Relaxed structures from a DFT study of the reaction O-H* + MoCl5 → O-MoCl4* + HCl (first ligand exchange) on α-cristobalite SiO2(101) with 4.9 single silanols per nm²

They can include metastable forms and reference structures, such as a clean host or a free molecule. Learned potentials proposed many of the starting structures, and made any amorphous part.

A slab (Cl4H15MoO64Si32, net moment 1 μB), relaxed in r2SCAN+rVV10 with the first 40 atoms held:
116
Lattice="12.8567 0 0 -2.0524 12.6918 0 0 0 25" pbc="T T F"
H 7.08 2.814 6
H 3.353 5.987 6
H -0.375 9.16 6
H 8.755 12.333 6
H 1.73 0.184 6.474
H 10.859 3.357 6.474
H 7.132 6.53 6.474
H 3.405 9.703 6.474
O 5.86 1.102 7.332
O 2.133 4.275 7.332
O 11.262 7.448 7.332
O 7.535 10.621 7.332
Si 6.589 2.542 7.355
Si 2.862 5.715 7.355
Si -0.866 8.888 7.355
Si 8.264 12.061 7.355
Si 2.254 0.295 7.843
O 9.267 0.518 7.774
Si 11.383 3.467 7.843
O 5.539 3.691 7.774
Si 7.656 6.64 7.843
O 1.812 6.864 7.774
Si 3.929 9.813 7.843
O 10.941 10.037 7.774
O 0 2.816 7.898
O 9.129 5.989 7.898
O 5.402 9.162 7.898
O 1.675 12.335 7.898
Si 5.232 0.017 8.345
O 2.383 1.84 8.29
Si 1.505 3.19 8.345
O 11.512 5.013 8.29
Si 10.634 6.363 8.345
O 7.785 8.186 8.29
Si 6.907 9.536 8.345
O 4.058 11.358 8.29
O 7.806 2.577 8.414
O 4.078 5.75 8.414
O 0.351 8.923 8.414
O 9.481 12.096 8.414
Si 1.648 8.063 8.848
Si 10.776 11.24 8.843
Si 9.108 1.718 8.855
O 10.408 2.676 8.862
Si 5.377 4.892 8.856
O 6.68 5.847 8.863
O 2.949 9.022 8.867
O -0.769 12.186 8.867
O 5.254 0.64 9.839
O 1.535 3.836 9.819
O 10.649 7.006 9.824
O 6.953 10.156 9.83
O 1.428 7.487 10.341
O 10.542 10.668 10.331
O 8.941 1.135 10.352
O 5.183 4.331 10.359
O 0.148 2.118 11.231
Si 4.649 0.399 11.312
Si 0.891 3.556 11.267
O 9.261 5.32 11.269
Si 10.019 6.749 11.288
O 5.497 8.501 11.267
Si 6.316 9.899 11.285
O 1.816 11.658 11.285
O -0.15 4.732 11.627
O 5.306 11.116 11.61
O 3.617 1.574 11.695
O 8.996 7.94 11.656
Si 11.069 10.846 11.844
Si 9.449 1.339 11.88
Si 5.7 4.518 11.886
Si 1.958 7.617 11.862
O 3.438 7.015 12.007
O -0.312 10.174 11.952
O 10.926 0.722 12.102
O 7.171 3.887 12.064
O 9.559 2.901 12.259
O 5.811 6.074 12.305
O 2.073 9.191 12.284
Si 1.212 10.536 12.251
O -1.596 12.395 12.258
O 5.816 0.38 12.425
Si 12.473 1.085 12.369
O 2.068 3.589 12.371
Si 8.707 4.269 12.379
O 11.214 6.773 12.377
Si 4.958 7.441 12.372
O 7.467 9.897 12.413
O 8.409 0.553 12.836
Si 3.382 2.752 12.794
O 4.673 3.719 12.849
Si -0.362 5.872 12.764
O 0.942 6.832 12.835
Si 8.805 9.07 12.81
O 10.065 10.085 12.835
Si 5.107 12.223 12.77
O -0.169 1.762 13.833
O 1.312 11.208 13.786
O 8.821 4.912 13.861
O 5.132 8.047 13.863
H 4.994 8.987 14.03
O 4.916 11.382 14.144
H 0.726 1.722 14.2
O 2.982 2.135 14.239
H 9.704 5.059 14.221
O -0.721 5.184 14.19
O 8.709 8.438 14.288
H -0.367 4.307 14.369
H 8.029 7.781 14.461
H 3.629 1.663 14.782
H 4.484 11.813 14.895
Cl -0.425 9.342 15.351
Mo 1.099 11.033 15.554
Cl 4.724 0.087 16.013
Cl -0.448 12.307 16.572
Cl 2.459 9.665 16.704
